Relaxed point defects in BeZr2Hf4Cl12 (P1)

Each is one defect in a periodic cell, named by the atoms that it adds and removes. Nearby atoms may have rearranged, and its site needn't be the most stable one. Unless it was free, the lattice is the bulk crystal's, which may come from another functional.

One Cl vacancy (Be4Cl47Hf16Zr8, net moment 1 μB), relaxed in r2SCAN+rVV10:
75
Lattice="0.0068 11.0335 -6.9392 10.5352 14.3564 -13.8787 -11.242 6.6653 -13.8701" pbc="T T T"
Cl -1.56 29.302 -32.484
Cl -2.32 26.478 -30.406
Hf -0.68 23.27 -27.495
Cl -0.725 26.014 -27.198
Cl -3.945 20.893 -26.172
Hf -1.42 20.835 -25.589
Cl 4.042 25.95 -25.563
Cl -1.502 23.307 -25.139
Cl 0.847 20.707 -24.544
Cl -4.72 18.061 -23.984
Cl 3.286 23.148 -23.482
Hf -2.429 17.886 -22.966
Cl -2.323 20.467 -22.978
Cl -7.962 17.905 -22.379
Cl 0.113 17.853 -22.404
Cl -5.601 15.307 -21.865
Hf -5.307 17.76 -21.567
Hf 2.764 17.75 -21.567
Cl 2.521 20.323 -21.361
Zr -3.184 15.392 -21.072
Be -3.157 17.685 -20.809
Hf 4.941 19.951 -20.552
Hf -3.128 19.954 -20.55
Cl 4.875 22.693 -20.27
Zr -0.983 17.603 -20.046
Zr -9.082 17.653 -20.048
Cl -0.769 20.124 -19.768
Cl 7.302 20.127 -19.771
Cl -6.413 17.601 -19.24
Cl 1.676 17.551 -19.237
Hf 4.199 17.485 -18.652
Cl -4.037 14.933 -18.614
Hf -3.878 17.495 -18.65
Cl 4.086 19.949 -18.194
Cl -1.622 17.336 -17.6
Cl 6.455 17.329 -17.603
Cl 0.897 14.715 -17.056
Cl -7.18 14.729 -17.046
Cl -4.78 12.12 -16.532
Cl 3.29 17.132 -16.052
Hf -4.888 14.561 -16.029
Hf 3.186 14.555 -16.033
Cl -2.346 14.527 -15.469
Cl 5.725 14.517 -15.478
Cl -8.054 11.965 -14.923
Cl 0.017 11.968 -14.929
Hf 0.309 14.425 -14.631
Hf 8.377 14.425 -14.637
Cl -5.561 9.299 -14.418
Cl 8.125 16.992 -14.44
Zr -5.637 12.072 -14.138
Zr 2.431 12.068 -14.139
Be -5.613 14.362 -13.872
Be 2.46 14.359 -13.876
Hf 2.486 16.628 -13.619
Cl -3.203 11.664 -13.324
Zr -3.439 14.282 -13.111
Zr 4.635 14.278 -13.118
Cl 4.849 16.8 -12.84
Cl -0.777 14.224 -12.3
Cl 1.598 11.602 -11.674
Hf 1.748 14.164 -11.715
Cl -3.99 8.925 -11.254
Cl 4.007 14.011 -10.668
Cl -1.554 11.405 -10.114
Cl 0.846 8.799 -9.595
Cl -4.793 6.106 -9.105
Hf 0.734 11.241 -9.09
Cl -2.432 8.643 -7.997
Cl 0.057 5.96 -7.493
Zr -0.018 8.738 -7.203
Be -0.005 11.021 -6.944
Cl 2.414 8.315 -6.399
Cl 1.625 5.593 -4.321
Cl 0.85 2.792 -2.147
